Relaxed structures from a DFT study of AlCl2 adsorbed on Ir(111)

They can include metastable forms and reference structures, such as a clean host or a free molecule. Learned potentials proposed many of the starting structures, and made any amorphous part.

A slab (AlCl2Ir96), relaxed in rev-vdW-DF2 with the first 64 atoms held:
99
Lattice="10.9144 0 0 -5.4572 9.4522 0 0 0 27.5" pbc="T T F"
Ir 1.364 0.788 6
Ir 4.093 0.788 6
Ir 6.822 0.788 6
Ir 9.55 0.788 6
Ir 0 3.151 6
Ir 2.729 3.151 6
Ir 5.457 3.151 6
Ir 8.186 3.151 6
Ir -1.364 5.514 6
Ir 1.364 5.514 6
Ir 4.093 5.514 6
Ir 6.822 5.514 6
Ir -2.729 7.877 6
Ir 0 7.877 6
Ir 2.729 7.877 6
Ir 5.457 7.877 6
Ir 0 0 8.228
Ir 2.729 0 8.228
Ir 5.457 0 8.228
Ir 8.186 0 8.228
Ir -1.364 2.363 8.228
Ir 1.364 2.363 8.228
Ir 4.093 2.363 8.228
Ir 6.822 2.363 8.228
Ir -2.729 4.726 8.228
Ir 0 4.726 8.228
Ir 2.729 4.726 8.228
Ir 5.457 4.726 8.228
Ir -4.093 7.089 8.228
Ir -1.364 7.089 8.228
Ir 1.364 7.089 8.228
Ir 4.093 7.089 8.228
Ir 0 1.575 10.456
Ir 2.729 1.575 10.456
Ir 5.457 1.575 10.456
Ir 8.186 1.575 10.456
Ir -1.364 3.938 10.456
Ir 1.364 3.938 10.456
Ir 4.093 3.938 10.456
Ir 6.822 3.938 10.456
Ir -2.729 6.301 10.456
Ir 0 6.301 10.456
Ir 2.729 6.301 10.456
Ir 5.457 6.301 10.456
Ir -4.093 8.665 10.456
Ir -1.364 8.665 10.456
Ir 1.364 8.665 10.456
Ir 4.093 8.665 10.456
Ir 1.364 0.788 12.684
Ir 4.093 0.788 12.684
Ir 6.822 0.788 12.684
Ir 9.55 0.788 12.684
Ir 0 3.151 12.684
Ir 2.729 3.151 12.684
Ir 5.457 3.151 12.684
Ir 8.186 3.151 12.684
Ir -1.364 5.514 12.684
Ir 1.364 5.514 12.684
Ir 4.093 5.514 12.684
Ir 6.822 5.514 12.684
Ir -2.729 7.877 12.684
Ir 0 7.877 12.684
Ir 2.729 7.877 12.684
Ir 5.457 7.877 12.684
Ir 2.737 0.001 14.896
Ir 8.185 0.006 14.904
Ir 1.375 2.362 14.901
Ir 4.105 2.369 14.926
Ir 6.816 2.366 14.917
Ir 9.545 2.36 14.904
Ir -2.719 4.722 14.878
Ir 0.002 4.723 14.903
Ir 2.743 4.718 14.927
Ir 5.459 4.712 14.926
Ir -1.363 7.088 14.905
Ir 1.368 7.089 14.903
Ir 4.1 7.08 14.901
Ir 6.825 7.081 14.895
Ir 0.008 9.446 14.878
Ir -5.455 9.451 14.899
Ir 5.461 1.528 17.119
Ir 0.009 1.569 17.081
Ir 2.72 1.55 17.078
Ir 8.211 1.561 17.102
Ir -1.351 3.937 17.078
Ir 1.35 3.929 17.079
Ir 6.864 3.959 17.119
Ir -2.719 6.295 17.079
Ir 0.006 6.298 17.083
Ir 2.729 6.319 17.079
Ir 5.475 6.322 17.079
Ir -4.082 8.659 17.081
Ir -1.354 8.659 17.079
Ir 1.372 8.653 17.078
Ir 4.103 8.66 17.081
Ir 4.077 3.947 17.163
Al 6.067 2.799 19.177
Cl 4.149 3.907 19.656
Cl 7.045 2.231 20.949

A slab (AlCl2Ir96), relaxed in rev-vdW-DF2 with the first 64 atoms held:
99
Lattice="10.9144 0 0 -5.4572 9.4522 0 0 0 27.5" pbc="T T F"
Ir 1.364 0.788 6
Ir 4.093 0.788 6
Ir 6.822 0.788 6
Ir 9.55 0.788 6
Ir 0 3.151 6
Ir 2.729 3.151 6
Ir 5.457 3.151 6
Ir 8.186 3.151 6
Ir -1.364 5.514 6
Ir 1.364 5.514 6
Ir 4.093 5.514 6
Ir 6.822 5.514 6
Ir -2.729 7.877 6
Ir 0 7.877 6
Ir 2.729 7.877 6
Ir 5.457 7.877 6
Ir 0 0 8.228
Ir 2.729 0 8.228
Ir 5.457 0 8.228
Ir 8.186 0 8.228
Ir -1.364 2.363 8.228
Ir 1.364 2.363 8.228
Ir 4.093 2.363 8.228
Ir 6.822 2.363 8.228
Ir -2.729 4.726 8.228
Ir 0 4.726 8.228
Ir 2.729 4.726 8.228
Ir 5.457 4.726 8.228
Ir -4.093 7.089 8.228
Ir -1.364 7.089 8.228
Ir 1.364 7.089 8.228
Ir 4.093 7.089 8.228
Ir 0 1.575 10.456
Ir 2.729 1.575 10.456
Ir 5.457 1.575 10.456
Ir 8.186 1.575 10.456
Ir -1.364 3.938 10.456
Ir 1.364 3.938 10.456
Ir 4.093 3.938 10.456
Ir 6.822 3.938 10.456
Ir -2.729 6.301 10.456
Ir 0 6.301 10.456
Ir 2.729 6.301 10.456
Ir 5.457 6.301 10.456
Ir -4.093 8.665 10.456
Ir -1.364 8.665 10.456
Ir 1.364 8.665 10.456
Ir 4.093 8.665 10.456
Ir 1.364 0.788 12.684
Ir 4.093 0.788 12.684
Ir 6.822 0.788 12.684
Ir 9.55 0.788 12.684
Ir 0 3.151 12.684
Ir 2.729 3.151 12.684
Ir 5.457 3.151 12.684
Ir 8.186 3.151 12.684
Ir -1.364 5.514 12.684
Ir 1.364 5.514 12.684
Ir 4.093 5.514 12.684
Ir 6.822 5.514 12.684
Ir -2.729 7.877 12.684
Ir 0 7.877 12.684
Ir 2.729 7.877 12.684
Ir 5.457 7.877 12.684
Ir -1.359 2.357 14.894
Ir 1.37 2.363 14.901
Ir 4.097 2.371 14.903
Ir 6.825 2.363 14.904
Ir -2.725 4.726 14.896
Ir 0.007 4.727 14.897
Ir 2.742 4.728 14.895
Ir 5.458 4.727 14.892
Ir -4.094 7.09 14.888
Ir -1.361 7.084 14.906
Ir 1.371 7.094 14.89
Ir 4.098 7.083 14.94
Ir -2.729 9.447 14.9
Ir 0.006 9.449 14.903
Ir 2.743 9.438 14.926
Ir 5.451 9.436 14.926
Ir 0.02 1.589 17.075
Ir 2.742 1.568 17.081
Ir 5.467 1.57 17.083
Ir 8.191 1.59 17.076
Ir -1.35 3.932 17.077
Ir 1.37 3.929 17.083
Ir 4.106 3.917 17.088
Ir 6.839 3.929 17.083
Ir -2.715 6.293 17.083
Ir 0.01 6.292 17.08
Ir 2.688 6.274 17.122
Ir 5.523 6.267 17.125
Ir -4.056 8.658 17.076
Ir -1.355 8.659 17.083
Ir 1.349 8.658 17.077
Ir 4.102 8.689 17.167
Al 4.109 6.426 19.166
Cl 4.104 8.636 19.654
Cl 4.107 5.295 20.94

A slab (AlCl2Ir96), relaxed in rev-vdW-DF2 with the first 64 atoms held:
99
Lattice="10.9144 0 0 -5.4572 9.4522 0 0 0 27.5" pbc="T T F"
Ir 1.364 0.788 6
Ir 4.093 0.788 6
Ir 6.822 0.788 6
Ir 9.55 0.788 6
Ir 0 3.151 6
Ir 2.729 3.151 6
Ir 5.457 3.151 6
Ir 8.186 3.151 6
Ir -1.364 5.514 6
Ir 1.364 5.514 6
Ir 4.093 5.514 6
Ir 6.822 5.514 6
Ir -2.729 7.877 6
Ir 0 7.877 6
Ir 2.729 7.877 6
Ir 5.457 7.877 6
Ir 0 0 8.228
Ir 2.729 0 8.228
Ir 5.457 0 8.228
Ir 8.186 0 8.228
Ir -1.364 2.363 8.228
Ir 1.364 2.363 8.228
Ir 4.093 2.363 8.228
Ir 6.822 2.363 8.228
Ir -2.729 4.726 8.228
Ir 0 4.726 8.228
Ir 2.729 4.726 8.228
Ir 5.457 4.726 8.228
Ir -4.093 7.089 8.228
Ir -1.364 7.089 8.228
Ir 1.364 7.089 8.228
Ir 4.093 7.089 8.228
Ir 0 1.575 10.456
Ir 2.729 1.575 10.456
Ir 5.457 1.575 10.456
Ir 8.186 1.575 10.456
Ir -1.364 3.938 10.456
Ir 1.364 3.938 10.456
Ir 4.093 3.938 10.456
Ir 6.822 3.938 10.456
Ir -2.729 6.301 10.456
Ir 0 6.301 10.456
Ir 2.729 6.301 10.456
Ir 5.457 6.301 10.456
Ir -4.093 8.665 10.456
Ir -1.364 8.665 10.456
Ir 1.364 8.665 10.456
Ir 4.093 8.665 10.456
Ir 1.364 0.788 12.684
Ir 4.093 0.788 12.684
Ir 6.822 0.788 12.684
Ir 9.55 0.788 12.684
Ir 0 3.151 12.684
Ir 2.729 3.151 12.684
Ir 5.457 3.151 12.684
Ir 8.186 3.151 12.684
Ir -1.364 5.514 12.684
Ir 1.364 5.514 12.684
Ir 4.093 5.514 12.684
Ir 6.822 5.514 12.684
Ir -2.729 7.877 12.684
Ir 0 7.877 12.684
Ir 2.729 7.877 12.684
Ir 5.457 7.877 12.684
Ir 2.738 -0.001 14.898
Ir 5.474 0 14.927
Ir 8.181 -0.001 14.925
Ir 6.826 2.348 14.918
Ir -1.357 2.362 14.878
Ir 1.368 2.358 14.904
Ir 4.092 2.366 14.882
Ir 0.003 4.721 14.902
Ir 2.732 4.723 14.903
Ir 5.466 4.715 14.905
Ir 8.186 4.713 14.905
Ir -4.089 7.083 14.897
Ir -1.356 7.092 14.902
Ir 1.369 7.099 14.922
Ir 4.094 7.091 14.903
Ir -5.456 9.451 14.896
Ir 0.013 1.567 17.079
Ir 2.739 1.566 17.079
Ir 5.427 1.584 17.123
Ir 8.239 1.579 17.121
Ir -1.347 3.928 17.08
Ir 1.374 3.928 17.083
Ir 4.099 3.931 17.078
Ir 6.833 3.947 17.099
Ir -2.718 6.291 17.082
Ir 0 6.276 17.076
Ir 2.754 6.273 17.078
Ir 5.472 6.291 17.083
Ir -1.38 8.649 17.082
Ir -4.08 8.655 17.077
Ir 4.133 8.651 17.081
Ir 1.378 8.627 17.16
Al 6.832 1.444 19.176
Cl 1.384 8.683 19.657
Cl 6.827 2.579 20.945
